Relaxed structures from a DFT study of RhCl adsorbed on Rh(111) precovered with 2.0 CN per nm²

They can include metastable forms and reference structures, such as a clean host or a free molecule. Learned potentials proposed many of the starting structures, and made any amorphous part.

A slab (C2ClN2Rh65), relaxed in rev-vdW-DF2 with the first 32 atoms held:
70
Lattice="10.7803 0 0 -5.3901 9.336 0 0 0 22.5" pbc="T T F"
Rh 0 1.556 6
Rh 2.695 1.556 6
Rh 5.39 1.556 6
Rh 8.085 1.556 6
Rh -1.347 3.89 6
Rh 1.347 3.89 6
Rh 4.043 3.89 6
Rh 6.738 3.89 6
Rh -2.695 6.224 6
Rh 0 6.224 6
Rh 2.695 6.224 6
Rh 5.39 6.224 6
Rh -4.043 8.558 6
Rh -1.348 8.558 6
Rh 1.348 8.558 6
Rh 4.043 8.558 6
Rh 1.347 0.778 8.2
Rh 4.043 0.778 8.2
Rh 6.738 0.778 8.2
Rh 9.433 0.778 8.2
Rh 0 3.112 8.2
Rh 2.695 3.112 8.2
Rh 5.39 3.112 8.2
Rh 8.085 3.112 8.2
Rh -1.347 5.446 8.2
Rh 1.347 5.446 8.2
Rh 4.043 5.446 8.2
Rh 6.738 5.446 8.2
Rh -2.695 7.78 8.2
Rh 0 7.78 8.2
Rh 2.695 7.78 8.2
Rh 5.39 7.78 8.2
Rh -1.362 7.006 10.327
Rh 2.693 0.001 10.372
Rh 5.401 0.003 10.353
Rh 1.356 2.342 10.379
Rh 4.049 2.325 10.396
Rh 6.724 2.324 10.387
Rh 9.43 2.33 10.366
Rh 0 4.67 10.375
Rh 2.688 4.667 10.379
Rh 5.384 4.668 10.367
Rh 8.079 4.67 10.367
Rh 1.343 7.004 10.354
Rh 4.038 7.003 10.368
Rh 6.729 7.01 10.375
Rh -5.385 9.334 10.381
Rh 2.692 9.331 10.374
Rh 8.102 1.546 12.529
Rh -0.004 1.564 12.533
Rh 2.662 1.599 12.537
Rh -1.383 3.872 12.53
Rh 4.06 3.88 12.54
Rh 6.734 3.888 12.521
Rh -0.059 6.238 12.522
Rh 5.356 6.213 12.534
Rh -1.341 8.571 12.486
Rh 4.038 8.553 12.535
Rh 5.392 1.554 12.626
Rh -2.727 6.177 12.569
Rh 2.728 6.216 12.577
Rh 1.354 8.561 12.564
Rh 1.331 3.902 12.67
Rh -4.067 8.567 12.665
C 1.318 5.519 13.951
C -2.705 7.833 13.966
Rh -0.02 7.827 14.689
Cl 5.339 0.914 14.906
N 0.995 6.15 14.981
N -2.033 7.603 14.979

A slab (C2ClN2Rh65), relaxed in rev-vdW-DF2 with the first 32 atoms held:
70
Lattice="10.7803 0 0 -5.3901 9.336 0 0 0 22.5" pbc="T T F"
Rh 0 1.556 6
Rh 2.695 1.556 6
Rh 5.39 1.556 6
Rh 8.085 1.556 6
Rh -1.347 3.89 6
Rh 1.347 3.89 6
Rh 4.043 3.89 6
Rh 6.738 3.89 6
Rh -2.695 6.224 6
Rh 0 6.224 6
Rh 2.695 6.224 6
Rh 5.39 6.224 6
Rh -4.043 8.558 6
Rh -1.348 8.558 6
Rh 1.348 8.558 6
Rh 4.043 8.558 6
Rh 1.347 0.778 8.2
Rh 4.043 0.778 8.2
Rh 6.738 0.778 8.2
Rh 9.433 0.778 8.2
Rh 0 3.112 8.2
Rh 2.695 3.112 8.2
Rh 5.39 3.112 8.2
Rh 8.085 3.112 8.2
Rh -1.347 5.446 8.2
Rh 1.347 5.446 8.2
Rh 4.043 5.446 8.2
Rh 6.738 5.446 8.2
Rh -2.695 7.78 8.2
Rh 0 7.78 8.2
Rh 2.695 7.78 8.2
Rh 5.39 7.78 8.2
Rh -0.003 0.003 10.351
Rh 2.691 0.001 10.362
Rh 5.382 0 10.371
Rh 8.081 0.007 10.38
Rh 1.356 2.345 10.353
Rh 4.035 2.325 10.382
Rh 6.734 2.323 10.37
Rh 9.431 2.336 10.37
Rh -2.678 4.661 10.384
Rh -0.005 4.673 10.374
Rh 2.679 4.66 10.387
Rh 5.386 4.663 10.365
Rh -4.041 7.005 10.36
Rh -1.351 7.012 10.365
Rh 1.343 7.008 10.363
Rh 4.038 7 10.359
Rh -0.008 1.554 12.476
Rh 5.404 1.572 12.535
Rh 4.053 3.902 12.536
Rh 6.73 3.887 12.528
Rh -2.718 6.207 12.519
Rh 2.704 6.242 12.518
Rh 5.379 6.221 12.526
Rh -0.005 6.271 12.526
Rh 1.31 8.555 12.543
Rh 2.679 1.612 12.589
Rh 8.052 1.559 12.64
Rh -1.375 3.942 12.59
Rh 1.355 3.932 12.598
Rh -4.064 8.508 12.571
Rh 4.029 8.528 12.594
Rh -1.337 8.556 12.647
C -2.673 9.287 13.929
C 9.427 0.785 13.951
Cl 0.015 3.949 14.647
Rh 0.959 1.726 14.865
N 2.271 0.293 15.051
N 9.951 0.895 15.077

A slab (C2ClN2Rh65), relaxed in rev-vdW-DF2 with the first 32 atoms held:
70
Lattice="10.7803 0 0 -5.3901 9.336 0 0 0 22.5" pbc="T T F"
Rh 0 1.556 6
Rh 2.695 1.556 6
Rh 5.39 1.556 6
Rh 8.085 1.556 6
Rh -1.347 3.89 6
Rh 1.347 3.89 6
Rh 4.043 3.89 6
Rh 6.738 3.89 6
Rh -2.695 6.224 6
Rh 0 6.224 6
Rh 2.695 6.224 6
Rh 5.39 6.224 6
Rh -4.043 8.558 6
Rh -1.348 8.558 6
Rh 1.348 8.558 6
Rh 4.043 8.558 6
Rh 1.347 0.778 8.2
Rh 4.043 0.778 8.2
Rh 6.738 0.778 8.2
Rh 9.433 0.778 8.2
Rh 0 3.112 8.2
Rh 2.695 3.112 8.2
Rh 5.39 3.112 8.2
Rh 8.085 3.112 8.2
Rh -1.347 5.446 8.2
Rh 1.347 5.446 8.2
Rh 4.043 5.446 8.2
Rh 6.738 5.446 8.2
Rh -2.695 7.78 8.2
Rh 0 7.78 8.2
Rh 2.695 7.78 8.2
Rh 5.39 7.78 8.2
Rh 9.435 2.321 10.346
Rh 8.081 4.671 10.347
Rh -0.002 0.005 10.361
Rh 2.699 0.012 10.376
Rh 5.384 0.021 10.39
Rh 8.074 0.013 10.375
Rh 1.351 2.338 10.371
Rh 4.048 2.332 10.395
Rh 6.728 2.348 10.37
Rh 0.008 4.669 10.391
Rh 2.692 4.668 10.358
Rh 5.373 4.661 10.385
Rh -4.043 7.009 10.355
Rh -1.35 7.007 10.373
Rh 1.334 7.011 10.376
Rh 4.029 7.007 10.363
Rh -0.012 1.536 12.533
Rh -1.352 3.834 12.526
Rh 6.704 3.937 12.544
Rh 2.673 6.277 12.532
Rh 5.39 6.253 12.517
Rh -4.056 8.559 12.524
Rh -1.352 8.578 12.534
Rh 1.345 8.555 12.528
Rh 4.041 8.566 12.524
Rh 2.688 1.485 12.595
Rh 5.433 1.554 12.625
Rh 8.118 1.571 12.551
Rh 1.337 3.946 12.578
Rh 4.057 3.976 12.58
Rh -2.737 6.274 12.574
Rh -0.025 6.238 12.658
C -1.36 5.405 13.946
C 2.671 2.842 13.971
N 2.722 3.941 14.506
Rh 7.905 3.234 14.629
Cl 6.111 1.745 14.918
N -1.832 4.872 14.969

A slab (C2ClN2Rh65), relaxed in rev-vdW-DF2 with the first 32 atoms held:
70
Lattice="10.7803 0 0 -5.3901 9.336 0 0 0 22.5" pbc="T T F"
Rh 0 1.556 6
Rh 2.695 1.556 6
Rh 5.39 1.556 6
Rh 8.085 1.556 6
Rh -1.347 3.89 6
Rh 1.347 3.89 6
Rh 4.043 3.89 6
Rh 6.738 3.89 6
Rh -2.695 6.224 6
Rh 0 6.224 6
Rh 2.695 6.224 6
Rh 5.39 6.224 6
Rh -4.043 8.558 6
Rh -1.348 8.558 6
Rh 1.348 8.558 6
Rh 4.043 8.558 6
Rh 1.347 0.778 8.2
Rh 4.043 0.778 8.2
Rh 6.738 0.778 8.2
Rh 9.433 0.778 8.2
Rh 0 3.112 8.2
Rh 2.695 3.112 8.2
Rh 5.39 3.112 8.2
Rh 8.085 3.112 8.2
Rh -1.347 5.446 8.2
Rh 1.347 5.446 8.2
Rh 4.043 5.446 8.2
Rh 6.738 5.446 8.2
Rh -2.695 7.78 8.2
Rh 0 7.78 8.2
Rh 2.695 7.78 8.2
Rh 5.39 7.78 8.2
Rh 1.332 2.334 10.332
Rh 0.003 0.002 10.359
Rh 2.695 0 10.359
Rh 5.376 0.009 10.371
Rh 8.078 0.008 10.367
Rh -1.348 2.345 10.377
Rh 4.041 2.349 10.386
Rh 6.738 2.341 10.37
Rh -2.675 4.661 10.399
Rh -0.005 4.668 10.39
Rh 2.686 4.663 10.379
Rh 5.392 4.67 10.351
Rh -1.357 7.007 10.372
Rh 1.346 7 10.36
Rh 4.039 7 10.362
Rh 6.726 6.999 10.388
Rh -0.053 1.525 12.532
Rh 5.411 1.548 12.519
Rh 8.069 1.535 12.534
Rh 2.685 1.639 12.52
Rh -2.683 6.231 12.52
Rh -0.007 6.26 12.535
Rh 2.645 6.256 12.526
Rh 1.327 8.563 12.532
Rh 4.025 8.567 12.521
Rh -1.34 3.904 12.623
Rh 1.349 3.896 12.552
Rh 4.025 3.904 12.576
Rh 6.787 3.859 12.614
Rh 5.368 6.263 12.582
Rh -4.08 8.531 12.567
Rh -1.355 8.576 12.679
C 2.678 0.09 13.915
C 5.62 4.555 13.981
N 4.649 5.111 14.493
Rh 1.145 2.238 14.619
N 2.188 0.604 14.948
Cl -0.687 3.673 14.914
